Monoclinic K2AuLiTe2 from first principles

K2AuLiTe2 was derived from Rb2AuCuTe2 (C2/m; itself a constructed crystal) by replacing Rb by K, then replacing Cu by Li.

GPAW relaxed the cell in PBEsol, with GPAW's PBE PAW data sets, plane waves to 550 eV, Gaussian smearing of 0.02 eV. That geometry also served for the hybrid HSE06 (VASP). A copy was also relaxed with the machine-learned potential PET-OMat-S.

Computing times, on virtual CPUs of a shared AMD EPYC server
Method | k-points | One run
PBEsol (GPAW) | 5×5×5 | 3 min on 2 CPUs
PBE0-1/3 (VASP) | 3×3×3 | not given
HSE06 (VASP) | 3×3×3 | not given
HSE06+BSE (VASP) | 6×6×5 | not given
PET-OMat-S | n/a | under 1 s on 1 CPU
One run is the wall time to compute the 6-atom cell from scratch, at fixed geometry with those k-points, plus any analysis of its bands, orbitals and charges, which differs between methods. The time of a method with +BSE in its name includes its semilocal bands and screening, but not the run whose gap it borrows.

Spin-orbit coupling is left out of the properties listed below, though the crystal holds Te. Optical values are for the mean permittivity over polarisations, from direct transitions, broadened by 0.1 eV or more, and lack excitons, local fields and phonons. They have a k-mesh of their own (8×8×8), which can leave them a few per cent off. For HSE06 they come from the transitions of PBEsol, all moved by the difference between the direct gaps, which can jump by a few tenths of an eV where that gap changes its k-point or its bands. The onset of absorption is not the band gap. In tests on known crystals, it was typically 23% too low in PBEsol and 8% too low in r2SCAN, but 9% too high with the hybrid HSE06.

data_K2AuLiTe2
_symmetry_space_group_name_H-M 'C2/m'
_symmetry_Int_Tables_number 12
_cell_length_a 16.425
_cell_length_b 5.071
_cell_length_c 5.219
_cell_angle_alpha 90
_cell_angle_beta 93.8
_cell_angle_gamma 90
loop_
_atom_site_label
_atom_site_fract_x
_atom_site_fract_y
_atom_site_fract_z
Li1 0 0 0
K1 0.6508 0 0.2916
Te1 0.1378 0 0.7745
Au1 0 0 0.5

Band gap (eV): PBEsol gives 1.50, HSE06 gives 2.30
Formation energy (eV/atom): PBEsol gives −0.747, PET-OMat-S gives −0.839
Volume per atom (Å³): PBEsol gives 36.15, PET-OMat-S gives 38.64
Onset of strong absorption (10 per μm), in eV: PBEsol gives 2.38, HSE06 gives 3.10

In PBEsol the gap is indirect; the valence edge is mainly Te p. PBE0-1/3 typically makes a semiconductor's gap 1.1 eV too wide. The hybrid PBE0-1/3 in the program VASP disagrees on the band gap, giving 3.48 eV. PBEsol+D3(BJ) in the program VASP disagrees on the volume per atom, giving 32.59 Å³. Excitons were added by the Bethe-Salpeter equation (HSE06+BSE, in VASP), on r2SCAN bands moved rigidly to the gap of HSE06. In tests, such excitons' binding energies lay 10 to 90% above those of published calculations. The ions are held still. In a polar crystal their screening weakens the real binding, at times severalfold if it is well under 1 eV. In HSE06+BSE, the lowest direct exciton's binding energy is 0.66 eV. The binding energy counts from the smallest direct gap, and that exciton is dark or weak.

At 0 K, PET-OMat-S finds no imaginary vibration in a supercell of 48 atoms.